Relaxed structures from a DFT study of dmap adsorbed on Ni(111)

They can include metastable forms and reference structures, such as a clean host or a free molecule. Learned potentials proposed many of the starting structures, and made any amorphous part.

A slab (C5H12NNi64O, net moment 39.8 μB), relaxed in rev-vdW-DF2 with the first 32 atoms held:
83
Lattice="9.8909 0 0 -4.9455 8.5658 0 0 0 22.5" pbc="T T F"
Ni 0 0 6
Ni 2.473 0 6
Ni 4.946 0 6
Ni 7.418 0 6
Ni -1.236 2.141 6
Ni 1.236 2.141 6
Ni 3.709 2.141 6
Ni 6.182 2.141 6
Ni -2.473 4.283 6
Ni 0 4.283 6
Ni 2.473 4.283 6
Ni 4.946 4.283 6
Ni -3.709 6.424 6
Ni -1.236 6.424 6
Ni 1.236 6.424 6
Ni 3.709 6.424 6
Ni 0 1.428 8.019
Ni 2.473 1.428 8.019
Ni 4.946 1.428 8.019
Ni 7.418 1.428 8.019
Ni -1.236 3.569 8.019
Ni 1.236 3.569 8.019
Ni 3.709 3.569 8.019
Ni 6.182 3.569 8.019
Ni -2.473 5.71 8.019
Ni 0 5.71 8.019
Ni 2.473 5.71 8.019
Ni 4.946 5.71 8.019
Ni -3.709 7.852 8.019
Ni -1.236 7.852 8.019
Ni 1.236 7.852 8.019
Ni 3.709 7.852 8.019
Ni 1.242 0.712 10.023
Ni 3.712 0.728 10.045
Ni 8.659 0.711 10.023
Ni 0 2.857 10.02
Ni 2.482 2.855 10.031
Ni -1.232 4.992 10.019
Ni 3.712 4.99 10.028
Ni 6.174 4.988 10.041
Ni -2.465 7.135 10.022
Ni 0.005 7.135 10.018
Ni 2.471 7.137 10.019
Ni 4.951 7.134 10.023
Ni 6.184 0.734 10.064
Ni 4.959 2.847 10.059
Ni 7.401 2.844 10.065
Ni 1.258 4.983 10.056
Ni -1.22 2.135 12.007
Ni 1.204 2.119 12.006
Ni -2.446 4.3 12.009
Ni -0.01 4.284 12.025
Ni 5.003 4.33 12.036
Ni -3.694 6.441 12.022
Ni -1.233 6.42 12.028
Ni 1.232 6.431 12.022
Ni 3.71 6.466 12.003
Ni -2.479 8.547 12.022
Ni 0 8.531 12.002
Ni -4.937 8.561 12.03
Ni 2.487 8.553 12.011
Ni 3.706 2.071 12.055
Ni 2.425 4.309 12.089
Ni 6.216 2.118 12.272
O 3.774 3.547 13.332
N 6.141 2.133 14.447
H 8.072 1.26 14.537
H 6.051 0.031 14.626
H 4.462 0.825 14.572
H 8.052 3.046 14.599
H 6.024 4.222 14.624
C 4 3.518 14.749
C 7.541 2.135 14.94
C 5.485 0.91 14.965
C 5.489 3.342 15.023
H 4.048 5.672 14.957
H 3.422 2.665 15.147
H 2.43 4.944 15.139
C 3.496 4.812 15.371
H 7.553 2.096 16.048
H 5.46 0.928 16.073
H 5.629 3.319 16.124
H 3.624 4.796 16.464

A slab (C5H12NNi64O, net moment 39.9 μB), relaxed in rev-vdW-DF2 with the first 32 atoms held:
83
Lattice="9.8909 0 0 -4.9455 8.5658 0 0 0 22.5" pbc="T T F"
Ni 0 0 6
Ni 2.473 0 6
Ni 4.946 0 6
Ni 7.418 0 6
Ni -1.236 2.141 6
Ni 1.236 2.141 6
Ni 3.709 2.141 6
Ni 6.182 2.141 6
Ni -2.473 4.283 6
Ni 0 4.283 6
Ni 2.473 4.283 6
Ni 4.946 4.283 6
Ni -3.709 6.424 6
Ni -1.236 6.424 6
Ni 1.236 6.424 6
Ni 3.709 6.424 6
Ni 0 1.428 8.019
Ni 2.473 1.428 8.019
Ni 4.946 1.428 8.019
Ni 7.418 1.428 8.019
Ni -1.236 3.569 8.019
Ni 1.236 3.569 8.019
Ni 3.709 3.569 8.019
Ni 6.182 3.569 8.019
Ni -2.473 5.71 8.019
Ni 0 5.71 8.019
Ni 2.473 5.71 8.019
Ni 4.946 5.71 8.019
Ni -3.709 7.852 8.019
Ni -1.236 7.852 8.019
Ni 1.236 7.852 8.019
Ni 3.709 7.852 8.019
Ni 1.24 0.711 10.022
Ni 3.716 0.707 10.019
Ni 8.657 0.706 10.021
Ni 0.003 2.855 10.024
Ni 2.477 2.855 10.023
Ni 4.955 2.857 10.03
Ni 7.418 2.854 10.03
Ni -1.244 4.984 10.043
Ni 1.24 4.999 10.022
Ni 3.726 4.986 10.044
Ni 0.002 7.138 10.018
Ni 2.478 7.137 10.018
Ni 6.187 0.733 10.056
Ni 6.187 5.006 10.061
Ni -2.486 7.121 10.063
Ni 4.968 7.123 10.067
Ni 0 0.013 12.011
Ni 2.479 0.011 12.003
Ni -1.194 2.116 12.009
Ni 1.24 2.143 12.028
Ni 3.676 2.12 12.003
Ni -2.397 4.3 12.045
Ni 0.027 4.281 12.025
Ni 2.455 4.282 12.021
Ni -1.203 6.43 12.009
Ni 1.238 6.425 12.027
Ni 3.682 6.434 12.006
Ni 0 8.551 12.022
Ni 2.482 8.552 12.024
Ni 6.186 2.079 12.089
Ni 4.884 4.311 12.05
Ni -3.704 6.46 12.274
O 6.188 3.622 13.327
N -3.691 6.428 14.452
H -3.236 8.501 14.498
H 4.129 5.936 14.558
H -1.813 7.422 14.568
C 6.225 3.821 14.745
H -2.037 5.191 14.705
H 4.505 7.666 14.666
H 4.046 3.947 14.862
C -2.847 7.561 14.915
C 4.834 6.665 14.976
H 6.99 3.123 15.14
C 6.807 5.206 15.052
H 4.729 2.354 15.219
C 4.884 3.435 15.355
H -2.861 7.617 16.023
H 4.83 6.602 16.082
H -3.075 5.327 16.156
H 4.865 3.661 16.432

A slab (C5H12NNi64O, net moment 40.1 μB), relaxed in rev-vdW-DF2 with the first 32 atoms held:
83
Lattice="9.8909 0 0 -4.9455 8.5658 0 0 0 22.5" pbc="T T F"
Ni 0 0 6
Ni 2.473 0 6
Ni 4.946 0 6
Ni 7.418 0 6
Ni -1.236 2.141 6
Ni 1.236 2.141 6
Ni 3.709 2.141 6
Ni 6.182 2.141 6
Ni -2.473 4.283 6
Ni 0 4.283 6
Ni 2.473 4.283 6
Ni 4.946 4.283 6
Ni -3.709 6.424 6
Ni -1.236 6.424 6
Ni 1.236 6.424 6
Ni 3.709 6.424 6
Ni 0 1.428 8.019
Ni 2.473 1.428 8.019
Ni 4.946 1.428 8.019
Ni 7.418 1.428 8.019
Ni -1.236 3.569 8.019
Ni 1.236 3.569 8.019
Ni 3.709 3.569 8.019
Ni 6.182 3.569 8.019
Ni -2.473 5.71 8.019
Ni 0 5.71 8.019
Ni 2.473 5.71 8.019
Ni 4.946 5.71 8.019
Ni -3.709 7.852 8.019
Ni -1.236 7.852 8.019
Ni 1.236 7.852 8.019
Ni 3.709 7.852 8.019
Ni 3.713 0.712 10.023
Ni 6.188 0.712 10.023
Ni 2.473 2.843 10.032
Ni 7.43 2.841 10.04
Ni 0.004 2.851 10.017
Ni 4.951 2.854 10.023
Ni -1.223 4.989 10.047
Ni 1.231 4.987 10.044
Ni 3.715 4.997 10.013
Ni 6.186 4.996 10.014
Ni -2.467 7.135 10.02
Ni 0.005 7.137 10.028
Ni 2.477 7.134 10.018
Ni 1.228 0.707 10.072
Ni 8.674 0.709 10.075
Ni 4.949 7.164 10.061
Ni 1.295 2.136 12.041
Ni 3.733 2.135 12.022
Ni 6.169 2.137 12.022
Ni 2.518 4.299 12.006
Ni 4.949 4.282 12.02
Ni 7.384 4.299 12.009
Ni -3.696 6.412 12.002
Ni -1.23 6.431 12.026
Ni 1.239 6.428 12.024
Ni 3.703 6.413 12.004
Ni 2.449 8.549 12.004
Ni -2.439 8.55 12.01
Ni 0.004 8.562 12.033
Ni 8.611 2.138 12.06
Ni -0.001 4.316 12.099
Ni 4.952 8.526 12.277
O 0.023 2.771 13.378
N 9.879 0.005 14.451
H 5.122 6.459 14.522
H 7.914 0.822 14.579
H 1.748 1.137 14.631
H -3.223 7.353 14.59
H 3.06 7.613 14.623
C 0.134 2.544 14.789
C 5.623 7.348 14.932
C 0.722 1.16 15.039
H 2.032 3.568 14.976
C 3.546 8.536 14.968
H -0.886 2.62 15.207
H 0.602 4.611 15.191
C 1.019 3.617 15.407
H 5.597 7.307 16.04
H 0.779 1.012 16.138
H 3.548 8.559 16.076
H 1.086 3.489 16.498

A slab (C5H12NNi64O, net moment 39.9 μB), relaxed in rev-vdW-DF2 with the first 32 atoms held:
83
Lattice="9.8909 0 0 -4.9455 8.5658 0 0 0 22.5" pbc="T T F"
Ni 0 0 6
Ni 2.473 0 6
Ni 4.946 0 6
Ni 7.418 0 6
Ni -1.236 2.141 6
Ni 1.236 2.141 6
Ni 3.709 2.141 6
Ni 6.182 2.141 6
Ni -2.473 4.283 6
Ni 0 4.283 6
Ni 2.473 4.283 6
Ni 4.946 4.283 6
Ni -3.709 6.424 6
Ni -1.236 6.424 6
Ni 1.236 6.424 6
Ni 3.709 6.424 6
Ni 0 1.428 8.019
Ni 2.473 1.428 8.019
Ni 4.946 1.428 8.019
Ni 7.418 1.428 8.019
Ni -1.236 3.569 8.019
Ni 1.236 3.569 8.019
Ni 3.709 3.569 8.019
Ni 6.182 3.569 8.019
Ni -2.473 5.71 8.019
Ni 0 5.71 8.019
Ni 2.473 5.71 8.019
Ni 4.946 5.71 8.019
Ni -3.709 7.852 8.019
Ni -1.236 7.852 8.019
Ni 1.236 7.852 8.019
Ni 3.709 7.852 8.019
Ni 3.71 0.712 10.021
Ni 6.189 0.72 10.033
Ni -0.01 2.842 10.047
Ni 2.478 2.845 10.024
Ni 7.423 2.848 10.031
Ni -1.231 4.992 10.023
Ni 1.243 4.986 10.021
Ni 3.716 4.988 10.017
Ni 6.18 4.995 10.019
Ni -2.469 7.136 10.022
Ni 0.007 7.136 10.024
Ni 2.476 7.135 10.012
Ni 1.22 0.7 10.067
Ni 8.673 0.711 10.069
Ni 4.969 2.839 10.058
Ni 4.946 7.16 10.063
Ni 3.711 2.136 12.023
Ni 1.255 2.154 12.01
Ni -2.472 4.338 11.999
Ni 0.017 4.298 12.017
Ni 2.478 4.275 12.028
Ni 4.939 4.29 12.015
Ni -3.699 6.421 12.006
Ni -1.225 6.427 12.028
Ni 1.231 6.405 12.022
Ni 3.704 6.396 11.999
Ni -0.014 8.548 12.013
Ni 2.462 8.491 11.982
Ni -2.456 8.558 12.008
Ni 6.169 2.143 12.116
Ni -1.207 2.166 12.075
Ni -4.936 8.557 12.294
O 7.465 2.071 13.558
H 7.277 0.079 14.166
N 9.885 0.002 14.446
H 5.243 6.473 14.539
H -2.888 8.074 14.518
C 7.562 1.077 14.586
H 1.701 1.26 14.59
H 3.535 6.968 14.612
C 1.374 0.266 14.928
H -0.436 2.016 14.909
C 4.551 7.224 14.944
C 9.006 1.026 15.087
H 5.564 1.517 15.254
C 6.572 1.433 15.685
H 1.403 0.222 16.035
H 6.838 2.401 16.139
H 4.593 7.207 16.051
H 9.019 0.832 16.178
H 6.561 0.66 16.469
